Relaxed structures: amorphous SiO2/HfO2 with an oxide layer of 75% U and 25% Ac

Each slab has the added oxide between SiO2 below and HfO2 above. Learned potentials melted, quenched and relaxed it. DFT then relaxed only its middle, for up to 12 steps.

A slab (Ac2Hf24O117Si24U6), relaxed in r2SCAN:
173
Lattice="10.5 0 0 0 10.5 0 0 0 30" pbc="T T F"
O 3.003 5.303 5.059
O 2.218 7.992 5.092
O 0.328 6.162 5.292
O 0.389 10.054 5.329
O 3.007 0.001 5.621
O 3.948 2.685 5.612
Si 1.937 6.441 5.596
O 8.006 0.011 5.75
O 5.602 4.932 5.839
O 9.13 8.247 5.818
Si 4.059 4.326 5.904
Si 1.809 9.397 5.854
O 8.254 5.712 6.056
Si 9.46 9.825 6.112
Si 9.542 6.713 6.17
Si 3.913 1.186 6.331
O 5.473 0.71 6.487
Si 6.841 5.403 6.836
Si 6.946 0.243 6.993
O 2.064 6.485 7.222
O 3.537 4.511 7.385
O 1.465 8.93 7.417
O 9.767 10.467 7.603
O 6.519 6.773 7.659
O 10.076 6.903 7.696
O 3.166 1.264 7.776
O 7.665 1.368 7.944
O 7.048 4.171 7.891
O 6.835 9.361 7.863
Si 1.074 7.456 8.057
Si 9.141 1.09 8.619
Si 6.793 7.977 8.718
O 10.055 2.446 8.854
O 2.174 3.345 9.016
Si 3.464 4.369 8.981
Si 3.801 0.742 9.304
O 4.965 3.859 9.426
Si 6.576 4.035 9.441
O 5.48 0.833 9.469
O 3.49 9.659 9.545
Si 0.684 3.338 9.607
O 0.208 4.877 9.645
O 1.083 7.442 9.652
O 8.081 7.754 9.667
O 5.551 8.087 9.767
O 3.092 5.617 9.906
O 8.465 0.551 10.027
O 7.399 5.279 10.089
O 7.162 2.731 10.233
Si 6.888 1.125 10.25
Si 0.639 6.165 10.541
O 3.193 1.555 10.564
Si 4.27 8.661 10.615
Si 8.117 6.555 10.755
O 0.83 2.722 11.103
O 9.667 6.469 11.248
O 3.457 7.544 11.401
Si 2.427 2.556 11.615
O 5.034 5.631 11.65
Si 3.332 5.79 11.655
O 6.801 0.665 11.844
O 3.149 3.963 11.814
O 4.72 9.669 11.833
O 1.509 5.981 11.868
O 7.41 6.73 12.197
O 7.024 4.136 12.597
Si 6.298 5.533 12.606
Si 5.759 10.336 12.86
O 2.14 1.726 12.994
Ac 8.492 2.436 13.037
O 3.399 6.085 13.462
O 6.326 9.056 13.743
O 9.372 4.643 13.828
U 10.098 6.322 13.787
O 10.007 8.137 13.764
O 5.228 0.919 13.91
O 1.351 4.11 13.894
O 5.929 6.155 14.109
Si 1.572 2.544 14.272
U 4.743 7.716 14.552
O 7.929 0.68 14.737
O 0.134 2.011 14.834
O 6.705 3.054 14.884
Hf 2.747 5.046 15.015
O 3.753 9.157 15.188
O 2.845 2.731 15.297
O 1.135 6.285 15.286
U 6.306 1.486 15.729
O 9.232 6.53 15.817
Ac 8.17 8.802 15.942
O 3.537 6.798 16.049
O 4.387 4.508 16.29
O 5.954 7.507 16.314
O 1.109 9.28 16.567
O 6.135 10.262 16.666
U 9.972 1.999 17.041
O 8.117 2.313 16.971
O 1.699 4.387 16.953
Hf 0.165 5.848 17.127
O 1.339 1.714 17.325
O 4.891 2.152 17.305
O 9.276 10.488 17.33
U 3.207 3.095 17.491
Hf 5.029 6.019 17.512
U 2.565 8.712 17.497
O 9.688 4.21 17.872
O 1.622 7.028 17.989
O 3.754 10.391 18.229
O 6.693 5.445 18.349
O 4.27 7.713 18.517
O 7.503 8.807 18.6
O 9.699 6.622 18.742
Hf 5.709 9.573 18.718
O 3.691 4.853 18.756
O 9.957 1.572 19.098
O 6.718 0.728 19.224
Hf 8.36 5.132 19.293
Hf 8.704 10.383 19.346
O 3.218 2.343 19.445
O 2.18 9.074 19.7
O 9.894 9.175 20.241
Hf 3.229 0.429 20.276
O 8.462 3.454 20.36
O 5.418 3.632 20.545
O 4.681 9.253 20.503
O 1.411 3.861 20.619
Hf 10.302 7.355 20.577
Hf 3.435 7.658 20.633
Hf 6.691 2.179 20.701
Hf 3.545 4.19 20.697
Hf 10.494 2.568 20.76
O 4.502 6.049 21.031
O 8.702 6.205 21.026
O 1.634 6.629 21.049
O 8.486 0.982 21.139
O 1.46 1.055 21.106
O 4.931 1.122 21.171
O 3.249 7.575 22.742
O 6.753 7.579 22.741
O 10.256 7.576 22.739
O 3.249 2.328 22.758
O 6.746 2.328 22.755
O 10.247 2.33 22.756
O 3.253 5.046 22.941
O 6.751 5.049 22.934
O 10.251 5.048 22.939
O 3.251 10.3 22.946
O 6.75 10.302 22.95
O 10.252 10.302 22.943
Hf 1.501 0.916 23.238
Hf 5 0.917 23.242
Hf 8.502 0.917 23.239
Hf 1.503 6.163 23.222
Hf 5.001 6.165 23.221
Hf 8.502 6.166 23.22
Hf 3.251 3.581 24.34
Hf 6.75 3.584 24.335
Hf 10.249 3.582 24.337
Hf 3.251 8.824 24.33
Hf 6.752 8.826 24.331
Hf 10.253 8.825 24.327
O 1.497 2.283 24.712
O 5.002 2.286 24.715
O 8.499 2.288 24.711
O 1.501 7.527 24.698
O 5.005 7.532 24.693
O 8.504 7.533 24.693
O 1.501 4.726 24.755
O 5.002 4.73 24.756
O 8.498 4.732 24.754
O 1.501 9.969 24.759
O 4.998 9.973 24.765
O 8.504 9.974 24.76

A slab (Ac2Hf24O117Si24U6), relaxed in r2SCAN:
173
Lattice="10.5 0 0 0 10.5 0 0 0 30" pbc="T T F"
O 5.545 3.432 5.134
O 0.218 3.483 5.129
O 7.656 1.917 5.203
O 2.867 2.865 5.167
O 0.972 0.906 5.266
O 0.403 8.743 5.323
O 8.999 10.304 5.322
O 10.279 6.094 5.44
O 8.203 4.44 5.538
Si 1.363 2.436 5.656
Si 7.058 3.302 5.751
Si 0.024 10.211 5.844
Si 9.795 4.607 5.89
O 2.228 7.192 5.852
Si 4.264 2.882 6.013
Si 7.805 0.562 6.067
Si 0.621 7.326 6.063
O 6.435 10.212 6.063
O 4.045 9.175 6.313
O 4.459 1.349 6.542
Si 5.028 10.358 6.846
Si 3.308 7.849 6.861
O 4.31 6.599 7.151
O 1.403 2.57 7.277
O 6.815 3.069 7.321
O 4.238 3.925 7.271
O 10.083 4.404 7.501
O 0.079 10.281 7.481
O 8.265 0.832 7.612
O 0.199 7.421 7.647
O 2.075 5.135 7.682
Si 3.682 5.298 7.904
Si 1.043 3.939 8.077
O 2.537 8.238 8.25
O 5.268 10.115 8.425
Si 9.358 0.05 8.534
Si 7.06 3.462 8.835
Si 1.093 7.911 8.909
O 8.778 9.088 8.964
O 6.739 5.032 9.065
O 8.564 3.163 9.389
O 3.881 5.57 9.491
O 1.112 3.774 9.66
O 9.758 0.915 9.831
O 6.062 2.666 9.859
Si 5.263 9.515 9.921
O 4.371 8.183 10.021
O 0.605 6.809 10.059
O 0.944 9.109 10.079
O 8.028 6.794 10.321
Si 8.16 8.414 10.314
O 6.742 9.151 10.48
Si 9.143 2.214 10.577
Si 6.943 5.63 10.568
Si 4.235 6.688 10.621
O 4.652 0.173 10.884
O 5.67 6.323 11.225
Si 0.287 8.015 11.163
Si 1.199 3.556 11.275
Si 6.617 2.806 11.387
O 7.882 1.8 11.525
O 9.294 8.585 11.468
O 10.191 2.903 11.581
O 7.164 4.337 11.576
O 2.203 2.426 11.721
O 3.203 6.664 11.821
O 1.295 4.928 12.164
Si 4.984 0.653 12.37
O 5.471 2.257 12.417
O 0.935 7.584 12.567
Si 1.955 6.288 12.778
O 6.172 10.238 13.027
O 3.856 0.481 13.508
Ac 1.322 1.03 13.473
O 4.918 4.932 14.055
O 2.354 6.284 14.335
O 9.943 10.19 14.269
O 2.832 2.877 14.428
O 4.703 8.117 14.358
U 4.641 3.193 14.814
U 5.444 9.865 14.931
O 0.109 2.626 14.965
O 7.044 0.873 15.329
Hf 4.12 6.437 15.453
O 7.223 8.84 15.642
Hf 8.744 10.242 15.708
O 4.672 1.587 16.043
O 1.592 10.307 16.044
O 6.475 3.495 16.163
O 3.972 4.503 16.36
O 4.385 9.55 16.503
O 5.856 6.738 16.569
U 0.171 2.928 16.846
O 8.67 6.762 16.796
O 9.181 1.271 16.995
O 1.304 4.631 17.085
O 3.164 7.002 17.083
Ac 0.618 6.986 17.216
U 6.721 2.047 17.372
O 2.194 2.273 17.353
O 9.027 3.992 17.381
U 2.65 0.148 17.518
O 9.167 9.259 17.544
U 7.234 7.73 17.593
O 6.725 0.272 17.915
Hf 3.187 4.252 18.198
O 4.996 2.854 18.634
O 2.172 8.757 18.671
O 3.831 0.567 18.845
O 5.406 8.549 18.83
O 0.746 0.19 18.941
Hf 9.158 0.355 19.013
O 10.45 2.61 18.994
O 7.948 2.121 19.134
O 4.653 5.536 19.071
O 2.192 5.805 19.157
O 10.094 5.881 19.216
O 7.268 6.598 19.233
Hf 3.702 7.356 19.161
Hf 9.102 4.161 19.476
O 2.605 3.111 19.904
O 7.947 9.559 19.972
Hf 4.324 2.149 20.394
Hf 6.055 5.53 20.609
Hf 6.156 9.276 20.611
Hf 1.369 9.385 20.648
Hf 1.027 2.063 20.679
O 7.616 4.385 20.663
Hf 0.954 6.085 20.703
O 2.524 7.66 20.851
O 2.423 0.634 21.027
O 5.221 0.456 21.084
O 10.169 0.514 21.066
O 0.032 4.059 21.091
O 5.234 7.452 21.097
O 10.471 7.777 21.08
O 4.906 3.927 21.183
O 1.039 2.28 22.78
O 6.288 2.279 22.778
O 1.041 5.781 22.781
O 6.29 5.781 22.78
O 1.04 9.279 22.779
O 6.29 9.279 22.78
O 3.761 2.278 22.974
O 9.012 2.277 22.974
O 3.761 5.776 22.975
O 9.012 5.777 22.975
O 3.762 9.275 22.975
O 9.011 9.277 22.975
Hf 4.875 0.527 23.262
Hf 10.125 0.527 23.262
Hf 4.875 4.026 23.263
Hf 10.127 4.026 23.263
Hf 4.876 7.526 23.265
Hf 10.126 7.528 23.264
Hf 2.289 2.275 24.363
Hf 7.539 2.275 24.363
Hf 2.289 5.775 24.366
Hf 7.54 5.775 24.365
Hf 2.29 9.274 24.365
Hf 7.54 9.275 24.364
O 0.994 0.529 24.737
O 6.243 0.53 24.736
O 0.993 4.029 24.738
O 6.244 4.029 24.735
O 0.993 7.531 24.739
O 6.243 7.529 24.739
O 3.435 0.525 24.786
O 8.685 0.525 24.786
O 3.436 4.025 24.789
O 8.685 4.025 24.788
O 3.434 7.523 24.788
O 8.684 7.525 24.787

A slab (Ac2Hf24O117Si24U6), relaxed in r2SCAN:
173
Lattice="10.5 0 0 0 10.5 0 0 0 30" pbc="T T F"
O 1.528 5.65 5.162
O 10.086 7.745 5.262
O 4.692 8.739 5.303
O 2.846 0.21 5.411
O 0.362 1.265 5.438
O 2.357 2.89 5.364
O 7.409 8.107 5.35
O 3.949 4.829 5.787
Si 0.961 7.053 5.844
O 2.122 8.178 5.782
O 8.904 10.155 5.831
Si 1.901 1.433 5.926
Si 2.369 4.428 5.917
Si 8.849 8.543 5.983
Si 3.306 9.261 6.01
O 8.444 2.309 6.063
O 6.804 4.389 6.076
Si 5.981 8.136 6.114
Si 9.491 1.085 6.283
Si 5.364 5.053 6.557
O 5.612 6.641 6.597
Si 8.04 3.655 6.886
O 9.398 4.539 7.138
O 1.598 4.3 7.373
O 0.579 6.617 7.361
O 6.166 9.104 7.421
O 1.927 1.31 7.558
O 8.875 8.168 7.557
O 3.611 9.394 7.609
O 9.86 1.13 7.87
Si 0.256 5.11 7.876
O 5.057 4.369 7.988
O 7.438 3.297 8.364
Si 4.966 9.235 8.5
Si 0.757 1.27 8.675
Si 6.09 3.797 9.108
O 4.737 7.816 9.245
Si 8.899 7.969 9.221
O 5.119 0.106 9.273
O 0.339 5.128 9.452
O 1.153 0.045 9.651
O 0.55 2.549 9.68
O 10.428 8.266 9.729
O 8.523 6.474 9.773
O 5.481 2.575 9.944
O 7.813 8.874 10.08
O 6.516 4.919 10.178
Si 1.078 9.157 10.442
Si 5.484 1.081 10.488
Si 0.117 3.904 10.493
Si 4.158 7.88 10.749
O 2.586 8.528 10.672
O 8.994 4.026 10.788
Si 7.973 5.295 10.765
O 6.837 0.505 11.169
O 5.325 8.862 11.387
Si 6.899 9.371 11.35
O 4.325 0.972 11.587
O 3.966 6.595 11.636
O 0.92 4.287 11.822
O 0.561 9.359 11.996
O 7.691 5.688 12.335
O 0.347 1.52 12.775
O 7.37 9.012 12.853
Si 0.879 0.075 13.045
Si 3.806 1.021 13.078
O 2.513 0.064 13.15
Ac 2.453 7.028 13.332
O 3.525 2.614 13.364
O 5.705 4.389 13.685
Si 7.161 5.159 13.778
Ac 0.837 3.533 13.986
O 4.655 8.142 14.102
Si 4.294 3.808 14.246
O 4.699 0.461 14.323
O 3.139 4.912 14.3
O 8.201 4.12 14.497
O 0.501 9.976 14.553
O 0.508 6.076 14.744
U 6.223 8.856 14.688
O 7.068 6.472 14.788
O 9.953 1.877 15.378
O 6.975 1.631 15.518
O 7.734 9.366 15.48
O 4.564 2.947 15.643
O 2.157 1.895 15.941
O 2.236 7.598 15.897
U 8.066 2.806 16.266
U 0.293 0.366 16.403
U 3.904 1.111 16.386
U 0.687 6.845 16.57
O 5.851 7.776 16.739
O 5.349 10.34 16.691
Hf 7.278 6.369 16.85
O 9.297 6.5 16.804
O 6.462 4.509 16.909
O 10.086 9.034 16.937
O 9.326 3.952 17.034
O 2.44 10.168 16.989
O 2.103 4.76 17.054
O 9.214 0.874 17.509
O 4.125 2.657 18.404
O 7.678 7.961 18.407
Hf 5.749 9.02 18.409
O 1.134 7.76 18.49
O 3.951 8.017 18.645
O 0.551 2.745 18.684
O 7.596 2.809 18.659
U 2.329 4.027 18.761
O 4.16 5.275 18.829
Hf 9.109 9.484 18.807
O 4.179 0.028 18.887
O 0.451 5.328 18.87
O 7.632 5.431 18.855
O 0.616 10.415 18.891
O 7.302 10.412 18.9
Hf 5.877 4.144 18.954
Hf 2.446 9.35 19.094
Hf 9.324 4.076 19.193
O 5.883 7.951 20.239
O 9.436 7.992 20.234
Hf 0.522 1.433 20.284
Hf 7.486 1.43 20.284
Hf 4.192 1.46 20.296
Hf 0.658 6.805 20.297
Hf 4.102 6.78 20.269
Hf 7.632 6.87 20.3
O 5.806 2.745 20.413
O 2.407 2.784 20.363
O 9.278 0.177 20.637
O 9.32 2.663 20.582
O 2.347 0.258 20.726
O 5.882 5.445 20.705
O 2.341 5.453 20.661
O 2.356 8.007 20.658
O 9.316 5.458 20.782
O 5.812 0.295 20.871
O 0.584 1.366 22.411
O 4.085 1.365 22.413
O 7.587 1.367 22.412
O 0.587 6.614 22.41
O 4.086 6.615 22.407
O 7.585 6.617 22.41
O 0.59 4.088 22.606
O 4.088 4.088 22.607
O 7.587 4.09 22.605
O 0.592 9.339 22.608
O 4.088 9.338 22.608
O 7.587 9.34 22.607
Hf 2.338 5.203 22.894
Hf 5.838 5.204 22.893
Hf 9.338 5.203 22.892
Hf 2.34 10.453 22.898
Hf 5.838 10.454 22.897
Hf 9.339 10.453 22.895
Hf 0.588 2.617 23.995
Hf 4.088 2.618 23.997
Hf 7.588 2.618 23.995
Hf 0.589 7.867 23.994
Hf 4.088 7.865 23.994
Hf 7.587 7.867 23.994
O 2.336 1.325 24.367
O 5.838 1.325 24.367
O 9.338 1.321 24.367
O 2.338 3.766 24.424
O 5.838 3.765 24.421
O 9.338 3.763 24.418
O 2.34 6.574 24.364
O 5.836 6.574 24.364
O 9.337 6.571 24.365
O 2.338 9.015 24.426
O 5.838 9.014 24.423
O 9.338 9.011 24.418

A slab (Ac2Hf24O117Si24U6), relaxed in r2SCAN:
173
Lattice="10.5 0 0 0 10.5 0 0 0 30" pbc="T T F"
O 2.196 9.582 5.005
O 3.457 1.497 5.144
O 4.907 9.695 5.164
O 2.229 6.995 5.29
O 3.56 4.339 5.388
O 10.252 8.343 5.521
Si 3.481 10.419 5.575
Si 1.383 8.343 5.724
O 7.583 8.795 5.775
Si 3.714 2.834 6.074
Si 2.72 5.62 6.054
Si 6.082 9.27 6.24
O 10.402 2.577 6.285
O 9.355 0.16 6.36
O 1.267 4.969 6.375
Si 9.071 9.065 6.431
O 5.261 2.635 6.595
Si 0.986 3.529 7.049
O 6.335 0.138 7.055
Si 9.438 1.567 7.141
O 5.471 8.047 7.104
O 2.467 2.821 7.171
O 3.37 10.364 7.216
O 7.912 2.169 7.294
O 3.667 6.087 7.301
O 1.453 8.596 7.33
Si 6.341 1.71 7.411
O 9.073 8.654 8.02
Si 4.519 7.212 8.113
Si 2.511 9.425 8.234
O 0.241 3.894 8.422
O 10.253 1.353 8.535
O 9.43 6.233 8.761
O 3.45 8.221 8.824
O 6.152 1.802 9.043
Si 8.447 7.512 9.018
O 6.874 7.235 9.113
Si 0.05 5.27 9.436
O 1.53 5.97 9.546
O 2.075 10.347 9.481
O 4.445 6.224 9.558
Si 10.138 2.635 9.762
O 7.748 10.346 9.924
O 8.583 2.351 10.136
Si 7.249 1.409 10.208
Si 2.99 5.808 10.303
O 0.956 2.103 10.542
O 8.823 7.999 10.537
Si 2.11 0.989 10.649
O 10.099 4.23 10.567
O 3.539 1.751 10.79
O 3.045 4.273 10.77
Si 8.516 9.49 11.08
Ac 5.897 7.592 11.439
O 9.926 10.205 11.443
O 3.035 6.745 11.618
O 6.785 1.444 11.724
Si 3.727 3.107 11.667
O 5.243 3.565 11.938
O 1.889 0.302 12.094
O 7.572 9.318 12.371
O 1.202 8.41 12.462
Si 0.618 9.913 12.519
O 6.343 5.794 12.732
Si 2.542 7.616 12.935
O 3.065 2.926 13.17
Si 5.961 4.324 13.174
O 3.999 8.34 13.188
Ac 7.954 1.03 13.667
O 7.18 3.505 13.928
O 10.426 10.392 13.899
O 2.03 6.638 14.11
O 4.448 0.517 14.257
O 1.301 4.345 14.521
O 4.948 4.263 14.506
O 9.796 6.194 14.704
Si 0.856 5.879 14.934
O 2.315 9.062 14.911
U 4.359 9.448 15.136
U 2.939 3.352 15.21
O 6.66 9.828 15.182
O 10.111 2.241 15.537
O 2.072 0.98 15.705
Hf 6.587 3.805 15.906
U 0.81 10.092 15.927
O 10.34 8.547 16.023
O 6.732 5.912 16.131
O 4.609 7.818 16.119
O 7.329 1.927 16.215
Hf 8.773 6.408 16.44
O 4.551 2.618 16.515
O 8.521 4.283 16.606
O 3.58 5.154 16.592
O 0.971 6.011 16.569
O 9.102 0.164 16.755
O 1.849 3.35 16.803
U 7.185 10.233 17.091
U 9.472 2.444 17.243
O 7.849 8.19 17.205
O 5.161 10.132 17.293
Hf 5.164 6.293 17.451
O 2.023 9.07 17.635
O 5.725 4.296 17.926
Hf 2.022 5.165 18.02
Si 4.695 3.031 18.115
O 0.612 1.158 18.154
O 9.391 6.384 18.318
O 5.611 1.843 18.728
O 8.347 2.151 18.755
O 0.308 3.806 18.791
O 3.555 6.394 18.786
O 3.297 3.432 18.887
O 6.46 6.726 19.078
O 7.02 9.859 19.111
O 3.067 0.745 19.217
O 10.036 9.217 19.192
Hf 8.313 7.75 19.312
U 1.662 9.587 19.427
Hf 1.64 2.301 19.549
Hf 4.908 10.387 19.485
O 1.414 5.824 20.032
O 3.755 8.778 19.987
Hf 6.828 2.214 20.476
Hf 10.105 4.813 20.591
O 0.968 0.578 20.664
O 8.532 6.214 20.711
Hf 3.106 6.887 20.72
O 5.577 3.755 20.811
Hf 6.56 5.499 20.877
Hf 9.498 10.343 20.916
O 5.438 0.852 21.012
O 8.309 3.746 21.037
O 1.501 8.339 21.106
O 1.085 3.34 21.157
O 8.422 8.723 21.169
O 8.298 1.195 21.29
O 4.916 6.516 21.328
O 3.15 4.768 22.826
O 6.652 4.769 22.825
O 10.151 4.769 22.824
O 3.147 10.016 22.806
O 6.649 10.017 22.808
O 10.15 10.017 22.807
O 3.155 2.243 23.015
O 6.654 2.245 23.017
O 10.152 2.246 23.015
O 3.152 7.491 23.009
O 6.651 7.49 23.008
O 10.151 7.491 23.007
Hf 1.403 3.36 23.311
Hf 4.903 3.36 23.312
Hf 8.402 3.361 23.311
Hf 1.401 8.608 23.291
Hf 4.902 8.608 23.291
Hf 8.402 8.607 23.291
Hf 3.153 0.769 24.394
Hf 6.653 0.771 24.395
Hf 10.152 0.771 24.394
Hf 3.151 6.028 24.405
Hf 6.651 6.027 24.405
Hf 10.151 6.027 24.404
O 1.403 1.921 24.831
O 4.904 1.92 24.833
O 8.403 1.92 24.833
O 1.399 4.735 24.78
O 4.901 4.736 24.779
O 8.4 4.735 24.78
O 1.4 7.177 24.824
O 4.901 7.178 24.826
O 8.401 7.177 24.826
O 1.403 9.982 24.759
O 4.9 9.982 24.758
O 8.404 9.98 24.759

A slab (Ac2Hf24O117Si24U6), relaxed in r2SCAN:
173
Lattice="10.5 0 0 0 10.5 0 0 0 31" pbc="T T F"
O 2.8 1.732 5.465
O 3.78 4.45 5.558
O 2.109 9.531 5.697
O 5.702 6.305 5.813
O 2.849 6.98 5.89
Si 3.501 2.99 6.247
Si 4.111 5.93 6.209
O 8.087 7.658 6.283
Si 2.239 0.499 6.395
Si 1.842 8.138 6.539
O 0.204 7.961 6.595
O 4.866 2.257 6.737
O 8.111 5.045 6.686
Si 7.133 6.383 6.685
O 0.777 1.049 6.822
O 9.102 10.183 6.8
O 8.94 2.442 7.11
Si 9.228 8.556 7.053
Si 9.775 1.052 7.409
O 2.535 3.349 7.512
O 3.264 0.193 7.677
Si 8.142 3.76 7.711
O 4.159 5.885 7.832
O 6.579 3.515 7.989
O 2.259 8.384 8.108
Si 5.511 2.351 8.211
O 6.653 6.576 8.227
O 4.837 8.443 8.241
O 8.918 8.432 8.643
Si 3.508 9.333 8.571
Si 5.133 6.892 8.676
O 6.283 1.079 8.857
O 9.939 0.973 9.029
Si 2.794 3.078 9.081
O 8.663 4.085 9.222
O 4.367 2.756 9.28
O 1.932 1.727 9.593
O 2.238 4.353 9.903
Si 0.604 0.932 10.147
Si 9.267 9.184 10.073
O 3.604 9.658 10.149
O 4.979 6.522 10.233
Si 6.897 0.852 10.351
O 0.307 9.809 10.391
O 7.993 10.17 10.377
Si 8.079 3.767 10.725
O 7.573 2.23 10.832
O 6.789 4.712 11.021
O 9.176 8.011 11.181
O 5.591 0.522 11.252
Si 5.383 5.438 11.393
O 0.18 1.712 11.473
Si 2.55 4.734 11.451
Si 4.253 10.186 11.546
O 4.133 4.393 11.613
O 9.322 3.927 11.784
O 2.287 6.241 11.99
O 2.961 0.279 12.425
Si 0.06 3.04 12.382
O 1.461 3.921 12.368
O 5.469 6.234 12.786
Si 9.099 7.942 12.772
O 4.651 9.192 12.819
O 8.213 6.685 13.203
O 0.114 7.531 13.36
O 8.608 9.324 13.447
Si 3.396 9.788 13.724
O 10.467 2.516 13.894
O 7.172 4.216 13.989
U 1.706 6.583 14.009
O 5.661 1.896 14.095
O 2.478 8.519 14.141
U 6.694 5.995 14.469
O 3.171 5.786 14.793
Si 8.808 10.142 14.841
O 8.12 1.09 14.864
O 10.454 10.328 14.924
O 3.435 0.278 15
U 1.157 1.405 15.306
U 6.603 2.435 15.508
O 2.192 2.93 15.465
O 6.296 7.556 15.586
O 0.568 5.745 15.681
O 8.388 5.95 15.949
O 5.883 4.733 16.097
O 8.243 9.334 16.105
O 4.782 2.337 16.501
Si 9.855 6.272 16.633
O 0.008 1.869 16.766
O 10.233 7.816 16.958
O 1.915 10.057 16.975
O 7.673 3.098 17.148
Ac 3.569 4.336 17.148
O 4.622 8.939 17.091
O 6.16 0.35 17.198
U 3.997 0.261 17.268
Hf 6.761 8.855 17.287
Hf 7.273 5.126 17.624
O 2.891 1.768 17.97
O 9.474 5.486 18.026
Hf 0.983 8.746 18.15
O 2.192 7.231 18.306
O 7.41 7.134 18.383
O 5.468 5.513 18.489
Ac 9.258 1.713 18.811
O 8.033 9.889 18.968
O 3.427 10.138 19.415
O 0.828 2.744 19.543
O 0.685 10.484 19.516
O 3.246 4.686 19.558
O 7.639 4.744 19.683
O 10.212 8.108 19.846
O 5.74 8.828 19.758
Hf 2.346 1.44 20.037
Hf 9.142 6.376 19.959
O 0.48 5.529 20.081
Hf 2.314 6.382 20.119
Hf 6.009 6.582 20.077
O 4.227 2.208 20.335
O 7.197 1.574 20.556
O 4.237 7.137 20.777
U 7.24 9.862 20.783
O 7.655 7.548 20.93
O 2.017 8.164 21.086
Hf 3.873 9.151 21.096
O 9.344 2.722 21.22
Hf 0.455 9.444 21.241
Hf 7.577 3.547 21.347
Hf 3.843 3.829 21.293
Hf 0.514 3.851 21.254
O 5.73 4.901 21.569
O 2.195 0.056 21.722
O 2.136 2.701 21.673
O 9.069 5.209 21.746
O 9.126 10.313 21.693
O 5.512 10.302 21.808
O 2.233 5.23 21.858
O 0.397 3.969 23.415
O 3.897 3.968 23.411
O 7.397 3.967 23.413
O 0.396 9.218 23.411
O 3.898 9.216 23.412
O 7.397 9.217 23.413
O 0.397 1.245 23.609
O 3.897 1.244 23.608
O 7.398 1.245 23.609
O 0.398 6.496 23.605
O 3.897 6.495 23.61
O 7.399 6.494 23.609
Hf 2.146 0.132 23.894
Hf 5.647 0.131 23.896
Hf 9.146 0.133 23.896
Hf 2.147 5.382 23.897
Hf 5.647 5.382 23.897
Hf 9.148 5.381 23.896
Hf 0.398 2.718 24.997
Hf 3.898 2.718 24.995
Hf 7.397 2.719 24.997
Hf 0.398 7.967 24.995
Hf 3.898 7.968 24.996
Hf 7.399 7.967 24.996
O 2.147 1.571 25.419
O 5.647 1.572 25.421
O 9.148 1.573 25.421
O 2.15 4.012 25.369
O 5.643 4.012 25.37
O 9.144 4.014 25.371
O 2.146 6.821 25.421
O 5.648 6.822 25.421
O 9.15 6.821 25.421
O 2.146 9.262 25.367
O 5.647 9.262 25.369
O 9.146 9.262 25.369
